Relaxed structures from a DFT study of these cases:
- Fe (Im-3m)
- pseudomorphic Fe on Ti(0001)

They can include metastable forms and reference structures, such as a clean host or a free molecule. Learned potentials proposed many of the starting structures, and made any amorphous part.

Whole layers (FeTi8, net moment 1.1 μB), relaxed in r2SCAN+rVV10 with the first 2 atoms held:
9
Lattice="2.928 0 0 1.464 2.5357 0 0 0 38.2" pbc="T T F"
Ti 0 0 2
Ti 2.928 1.691 4.313
Ti 1.464 2.535 6.679
Ti 2.928 1.69 8.986
Ti 1.464 2.534 11.298
Ti 2.928 1.688 13.609
Ti 1.464 2.532 15.938
Ti 2.928 1.685 18.242
Fe 1.464 2.531 20.116

Whole layers (FeTi8, net moment 0.8 μB), relaxed in r2SCAN+rVV10 with the first 2 atoms held:
9
Lattice="2.928 0 0 1.464 2.5357 0 0 0 38.2" pbc="T T F"
Ti 0 0 2
Ti 2.928 1.691 4.313
Ti 2.928 0.001 6.679
Ti 2.928 1.693 8.985
Ti 2.928 0.003 11.299
Ti 2.928 1.694 13.609
Ti 2.928 0.004 15.937
Ti 2.928 1.694 18.256
Fe 1.464 0.846 20.11

Whole layers (FeTi8, net moment 0.7 μB), relaxed in PBEsol with the first 2 atoms held:
9
Lattice="2.9011 0 0 1.4506 2.5124 0 0 0 37.8489" pbc="T T F"
Ti 0 0 1.982
Ti 2.901 1.675 4.273
Ti 1.452 2.51 6.599
Ti 2.901 1.673 8.889
Ti 1.451 2.509 11.183
Ti 2.901 1.67 13.499
Ti 4.347 2.51 15.733
Ti 3.327 1.423 18.214
Fe 2.562 0.189 19.826

Whole layers (FeTi8, net moment 0.5 μB), relaxed in rev-vdW-DF2 with the first 2 atoms held:
9
Lattice="2.9159 0 0 1.458 2.5253 0 0 0 38.0422" pbc="T T F"
Ti 0 0 1.992
Ti 2.916 1.683 4.295
Ti 1.459 2.524 6.633
Ti 2.916 1.683 8.937
Ti 1.46 2.524 11.247
Ti 2.914 1.685 13.558
Ti 2.904 0.008 15.837
Ti 3.071 1.596 18.255
Fe 2.29 0.364 19.978

Whole layers (FeTi8, net moment 0.7 μB), relaxed in RPBE with the first 2 atoms held:
9
Lattice="2.9669 0 0 1.4835 2.5694 0 0 0 38.7077" pbc="T T F"
Ti 0 0 2.027
Ti 2.967 1.713 4.37
Ti 1.484 2.569 6.752
Ti 2.968 1.712 9.097
Ti 1.486 2.569 11.447
Ti 2.97 1.713 13.796
Ti 2.964 0.004 16.142
Ti 3.02 1.686 18.529
Fe 2.257 0.413 20.4

Whole layers (FeTi8, net moment 0.8 μB), relaxed in r2SCAN+rVV10 with the first 2 atoms held:
9
Lattice="2.928 0 0 1.464 2.5357 0 0 0 38.2" pbc="T T F"
Ti 0 0 2
Ti 2.928 1.691 4.313
Ti 1.464 2.535 6.68
Ti 2.927 1.689 8.986
Ti 1.463 2.534 11.3
Ti 2.925 1.689 13.611
Ti 2.918 0.003 15.941
Ti 2.963 1.667 18.252
Fe 2.222 0.404 20.188

Whole layers (Fe2Ti8, net moment 4.1 μB), relaxed in r2SCAN+rVV10 with the first 2 atoms held:
10
Lattice="2.928 0 0 1.464 2.5357 0 0 0 38.2" pbc="T T F"
Ti 0 0 2
Ti 2.928 1.691 4.313
Ti 1.464 2.533 6.68
Ti 2.928 1.686 8.984
Ti 1.464 2.529 11.305
Ti 2.928 1.683 13.6
Ti 1.464 2.528 15.964
Ti 2.928 1.682 18.241
Fe 1.464 0.836 20.285
Fe 2.928 1.681 21.981

Whole layers (Fe2Ti8, net moment 3.9 μB), relaxed in r2SCAN+rVV10 with the first 2 atoms held:
10
Lattice="2.928 0 0 1.464 2.5357 0 0 0 38.2" pbc="T T F"
Ti 0 0 2
Ti 2.928 1.691 4.313
Ti 2.927 0 6.681
Ti 2.926 1.691 8.986
Ti 2.925 0.001 11.304
Ti 2.924 1.692 13.606
Ti 2.919 0.004 15.954
Ti 2.951 1.675 18.244
Fe 2.057 0.5 20.343
Fe 3.539 1.335 22.052

Whole layers (Fe2Ti8, net moment 4.1 μB), relaxed in r2SCAN+rVV10 with the first 2 atoms held:
10
Lattice="2.928 0 0 1.464 2.5357 0 0 0 38.2" pbc="T T F"
Ti 0 0 2
Ti 2.928 1.691 4.313
Ti 1.466 2.535 6.681
Ti 2.932 1.689 8.985
Ti 1.468 2.534 11.306
Ti 2.933 1.688 13.602
Ti 1.47 2.533 15.962
Ti 2.935 1.687 18.253
Fe 1.47 0.842 20.274
Fe 1.471 2.532 22.029

Whole layers (Fe2Ti8, net moment 4.2 μB), relaxed in PBEsol with the first 2 atoms held:
10
Lattice="2.9011 0 0 1.4506 2.5124 0 0 0 37.8489" pbc="T T F"
Ti 0 0 1.982
Ti 2.901 1.675 4.273
Ti 1.451 2.509 6.594
Ti 2.901 1.668 8.888
Ti 1.451 2.502 11.184
Ti 2.901 1.663 13.467
Ti 1.451 2.498 15.793
Ti 2.901 1.66 18.079
Fe 1.451 0.823 19.998
Fe 1.451 2.498 21.686

Whole layers (Fe2Ti8, net moment 4.4 μB), relaxed in rev-vdW-DF2 with the first 2 atoms held:
10
Lattice="2.9159 0 0 1.458 2.5253 0 0 0 38.0422" pbc="T T F"
Ti 0 0 1.992
Ti 2.916 1.683 4.295
Ti 2.916 0.001 6.629
Ti 2.916 1.685 8.936
Ti 2.916 0.001 11.245
Ti 2.916 1.685 13.54
Ti 2.916 0.002 15.88
Ti 2.916 1.685 18.172
Fe 1.458 0.844 20.117
Fe 2.916 0.002 21.828

Whole layers (Fe2Ti8, net moment 4.1 μB), relaxed in RPBE with the first 2 atoms held:
10
Lattice="2.9669 0 0 1.4835 2.5694 0 0 0 38.7077" pbc="T T F"
Ti 0 0 2.027
Ti 2.967 1.713 4.37
Ti 2.967 0.001 6.751
Ti 2.967 1.714 9.095
Ti 2.967 0.002 11.451
Ti 2.967 1.715 13.783
Ti 2.967 0.003 16.177
Ti 2.967 1.716 18.502
Fe 1.483 0.859 20.523
Fe 2.967 0.003 22.276

Whole layers (Fe3Ti8, net moment 6.8 μB), relaxed in r2SCAN+rVV10 with the first 2 atoms held:
11
Lattice="2.928 0 0 1.464 2.5357 0 0 0 38.2" pbc="T T F"
Ti 0 0 2
Ti 2.928 1.691 4.313
Ti 1.464 2.534 6.681
Ti 2.928 1.687 8.985
Ti 1.464 2.531 11.305
Ti 2.928 1.685 13.606
Ti 1.464 2.529 15.949
Ti 2.928 1.684 18.258
Fe 1.464 0.84 20.227
Fe 1.464 2.531 22.046
Fe 1.464 0.84 23.778

Whole layers (Fe3Ti8, net moment 7.9 μB), relaxed in PBEsol with the first 2 atoms held:
11
Lattice="2.9011 0 0 1.4506 2.5124 0 0 0 37.8489" pbc="T T F"
Ti 0 0 1.982
Ti 2.901 1.675 4.273
Ti 2.901 0.002 6.595
Ti 2.901 1.679 8.888
Ti 2.901 0.005 11.184
Ti 2.901 1.681 13.472
Ti 2.901 0.007 15.779
Ti 2.901 1.682 18.088
Fe 1.451 0.843 19.897
Fe 2.901 0.005 21.721
Fe 2.901 1.68 23.427

Whole layers (Fe3Ti8, net moment 6.7 μB), relaxed in rev-vdW-DF2 with the first 2 atoms held:
11
Lattice="2.9159 0 0 1.458 2.5253 0 0 0 38.0422" pbc="T T F"
Ti 0 0 1.992
Ti 2.916 1.683 4.295
Ti 1.458 2.523 6.631
Ti 2.916 1.679 8.938
Ti 1.458 2.518 11.247
Ti 2.916 1.675 13.548
Ti 1.458 2.515 15.87
Ti 2.916 1.671 18.187
Fe 1.458 0.829 20.025
Fe 1.458 2.512 21.868
Fe 2.916 1.67 23.598

Whole layers (Fe3Ti8, net moment 6.8 μB), relaxed in RPBE with the first 2 atoms held:
11
Lattice="2.9669 0 0 1.4835 2.5694 0 0 0 38.7077" pbc="T T F"
Ti 0 0 2.027
Ti 2.967 1.713 4.37
Ti 2.967 0.001 6.751
Ti 2.967 1.715 9.093
Ti 2.967 0.002 11.446
Ti 2.967 1.715 13.782
Ti 2.967 0.001 16.153
Ti 2.967 1.714 18.503
Fe 1.484 0.855 20.476
Fe 1.484 2.568 22.367
Fe 2.967 1.711 24.158

Whole layers (Fe3Ti8, net moment 7 μB), relaxed in r2SCAN+rVV10 with the first 2 atoms held:
11
Lattice="2.928 0 0 1.464 2.5357 0 0 0 38.2" pbc="T T F"
Ti 0 0 2
Ti 2.928 1.691 4.313
Ti 2.928 0.001 6.68
Ti 2.928 1.692 8.984
Ti 2.928 0.003 11.304
Ti 2.928 1.695 13.604
Ti 2.929 0.006 15.949
Ti 2.929 1.697 18.253
Fe 1.466 0.852 20.286
Fe 2.931 0.007 22.134
Fe 2.931 1.697 23.93

Whole layers (FeTi8, net moment 1.8 μB), relaxed in r2SCAN+rVV10 with the first 2 atoms held:
9
Lattice="2.928 0 0 1.464 2.5357 0 0 0 38.2" pbc="T T F"
Ti 0 0 2
Ti 2.928 1.691 4.313
Ti 1.464 2.535 6.68
Ti 2.928 1.69 8.991
Ti 1.464 2.535 11.292
Ti 2.928 1.689 13.636
Ti 1.464 2.534 15.927
Fe 2.928 1.688 17.904
Ti 1.464 2.534 19.688

Whole layers (FeTi8, net moment 0.1 μB), relaxed in PBEsol with the first 2 atoms held:
9
Lattice="2.9011 0 0 1.4506 2.5124 0 0 0 37.8489" pbc="T T F"
Ti 0 0 1.982
Ti 2.901 1.675 4.273
Ti 0 0 6.595
Ti 2.901 1.675 8.892
Ti 0 0 11.177
Ti 2.901 1.675 13.485
Ti 0 0 15.788
Fe 2.901 1.675 17.629
Ti 1.451 0.837 19.305

Whole layers (FeTi8, net moment 0.2 μB), relaxed in rev-vdW-DF2 with the first 2 atoms held:
9
Lattice="2.9159 0 0 1.458 2.5253 0 0 0 38.0422" pbc="T T F"
Ti 0 0 1.992
Ti 2.916 1.683 4.295
Ti 0 0 6.63
Ti 2.916 1.683 8.94
Ti 1.458 2.525 11.235
Ti 2.916 1.683 13.562
Ti 1.458 2.525 15.866
Fe 2.916 1.683 17.732
Ti 1.458 0.841 19.429

Whole layers (FeTi8, net moment 1.1 μB), relaxed in RPBE with the first 2 atoms held:
9
Lattice="2.9669 0 0 1.4835 2.5694 0 0 0 38.7077" pbc="T T F"
Ti 0 0 2.027
Ti 2.967 1.713 4.37
Ti 2.967 0.001 6.747
Ti 2.967 1.715 9.098
Ti 2.967 0.003 11.43
Ti 2.967 1.717 13.811
Ti 2.967 0.004 16.139
Fe 2.967 1.717 18.104
Ti 1.483 0.861 19.881

Whole layers (FeTi8, net moment 1.2 μB), relaxed in r2SCAN+rVV10 with the first 2 atoms held:
9
Lattice="2.928 0 0 1.464 2.5357 0 0 0 38.2" pbc="T T F"
Ti 0 0 2
Ti 2.928 1.691 4.313
Ti 1.465 2.534 6.68
Ti 2.93 1.684 8.993
Ti 1.467 2.53 11.288
Ti 2.932 1.674 13.644
Ti 1.468 2.508 15.927
Fe 1.468 0.019 17.985
Ti 2.933 0.059 19.899

Whole layers (FeTi8, net moment 1.8 μB), relaxed in r2SCAN+rVV10 with the first 2 atoms held:
9
Lattice="2.928 0 0 1.464 2.5357 0 0 0 38.2" pbc="T T F"
Ti 0 0 2
Ti 2.928 1.691 4.313
Ti 0 0 6.679
Ti 2.928 1.691 8.992
Ti 0 0.001 11.289
Ti 2.928 1.691 13.642
Ti 2.928 0.001 15.92
Fe 2.928 1.692 17.934
Ti 1.464 0.846 19.79

Whole layers (FeTi8, net moment 0.5 μB), relaxed in PBEsol with the first 2 atoms held:
9
Lattice="2.9011 0 0 1.4506 2.5124 0 0 0 37.8489" pbc="T T F"
Ti 0 0 1.982
Ti 2.901 1.675 4.273
Ti 4.35 2.512 6.596
Ti 2.899 1.671 8.893
Ti 4.349 2.511 11.178
Ti 2.898 1.679 13.491
Ti 1.448 2.445 15.775
Fe 2.898 2.493 17.728
Ti 2.898 0.022 19.433

Whole layers (FeTi8, net moment 0.5 μB), relaxed in rev-vdW-DF2 with the first 2 atoms held:
9
Lattice="2.9159 0 0 1.458 2.5253 0 0 0 38.0422" pbc="T T F"
Ti 0 0 1.992
Ti 2.916 1.683 4.295
Ti 1.457 2.523 6.63
Ti 2.915 1.677 8.94
Ti 1.457 2.52 11.237
Ti 2.914 1.681 13.563
Ti 1.456 2.458 15.856
Fe 2.914 2.518 17.826
Ti 2.914 0.038 19.562

Whole layers (FeTi8, net moment 0.9 μB), relaxed in RPBE with the first 2 atoms held:
9
Lattice="2.9669 0 0 1.4835 2.5694 0 0 0 38.7077" pbc="T T F"
Ti 0 0 2.027
Ti 2.967 1.713 4.37
Ti 2.966 0.002 6.749
Ti 2.965 1.715 9.099
Ti 2.964 0.006 11.435
Ti 2.963 1.713 13.81
Ti 1.479 2.533 16.142
Fe 2.962 2.563 18.172
Ti 2.962 0.032 20.007
